Relaxed crystal structures

ZnGeAs2 (I-42d), relaxed in rev-vdW-DF2:
{"group": "I-42d", "cell": {"a": 5.713, "c": 11.293}, "sites": [["Zn", "4a", 0, 0, 0], ["Ge", "4b", 0, 0, 0.5], ["As", "8d", 0.2494, 0.25, 0.125]]}

ZnGeAs2 (P-4m2), relaxed in rev-vdW-DF2:
{"group": "P-4m2", "cell": {"a": 4.018, "c": 5.708}, "sites": [["Zn", "1a", 0, 0, 0], ["Ge", "1c", 0.5, 0.5, 0.5], ["As", "2g", 0, 0.5, 0.2417]]}

Ge2As (R-3m), relaxed in rev-vdW-DF2:
{"group": "R-3m", "cell": {"a": 3.944, "c": 31.197}, "sites": [["As", "6c", 0, 0, 0.1277], ["Ge", "6c", 0, 0, 0.347], ["Ge", "6c", 0, 0, 0.4265]]}

ZnGe3As2 (I-4m2), relaxed in rev-vdW-DF2:
{"group": "I-4m2", "cell": {"a": 4.038, "c": 17.124}, "sites": [["Zn", "2a", 0, 0, 0], ["As", "4f", 0, 0.5, 0.0804], ["Ge", "4e", 0, 0, 0.3335], ["Ge", "2d", 0, 0.5, 0.75]]}

MgGe5As2 (P-4m2), relaxed in rev-vdW-DF2:
{"group": "P-4m2", "cell": {"a": 4.067, "c": 11.798}, "sites": [["Mg", "1a", 0, 0, 0], ["As", "2g", 0, 0.5, 0.1358], ["Ge", "2f", 0.5, 0.5, 0.2582], ["Ge", "2g", 0, 0.5, 0.6209], ["Ge", "1d", 0, 0, 0.5]]}

GeAs (P63/mmc), relaxed in optB86b-vdW:
{"group": "P6_3/mmc", "cell": {"a": 3.824, "c": 14.845}, "sites": [["Ge", "4e", 0, 0, 0.1663], ["As", "4f", "1/3", "2/3", 0.0905]]}

SnGe2As3 (C2/m), relaxed in optB86b-vdW:
{"group": "C2/m", "cell": {"a": 15.95, "b": 3.921, "c": 9.803, "beta": 98.27}, "sites": [["Sn", "4i", 0.0744, 0, 0.0975], ["Ge", "4i", 0.2521, 0, 0.7106], ["Ge", "4i", 0.3708, 0, 0.5702], ["As", "4i", 0.0355, 0, 0.3541], ["As", "4i", 0.3467, 0, 0.3143], ["As", "4i", 0.3233, 0, 0.9522]]}

SnGe2As3 (Cm), relaxed in optB86b-vdW:
{"group": "Cm", "cell": {"a": 16.169, "b": 3.909, "c": 9.783, "beta": 101.48}, "sites": [["Ge", "2a", 0.07, 0, 0.093], ["Ge", "2a", 0.9352, 0, 0.9173], ["Sn", "2a", 0.251, 0, 0.72], ["Sn", "2a", 0.3812, 0, 0.5712], ["Ge", "2a", 0.7447, 0, 0.2834], ["Ge", "2a", 0.6292, 0, 0.4236], ["As", "2a", 0.0368, 0, 0.3319], ["As", "2a", 0.9813, 0, 0.6856], ["As", "2a", 0.344, 0, 0.2947], ["As", "2a", 0.6405, 0, 0.6825], ["As", "2a", 0.3492, 0, 0.9718], ["As", "2a", 0.6574, 0, 0.0444]]}

ZnGeAs2 (Pm), relaxed in rev-vdW-DF2:
{"group": "Pm", "cell": {"a": 6.96, "b": 4.005, "c": 10.162, "beta": 103.12}, "sites": [["Zn", "1a", 0, 0, 0], ["Zn", "1a", 0.7655, 0, 0.3372], ["Zn", "1a", 0.5404, 0, 0.6742], ["Ge", "1b", 0.4838, 0.5, 0.0049], ["Ge", "1b", 0.2663, 0.5, 0.3354], ["Ge", "1b", 0.0531, 0.5, 0.6633], ["As", "1a", 0.066, 0, 0.248], ["As", "1a", 0.844, 0, 0.5853], ["As", "1a", 0.6352, 0, 0.9223], ["As", "1b", 0.5743, 0.5, 0.2561], ["As", "1b", 0.3609, 0.5, 0.5839], ["As", "1b", 0.1261, 0.5, 0.9141]]}
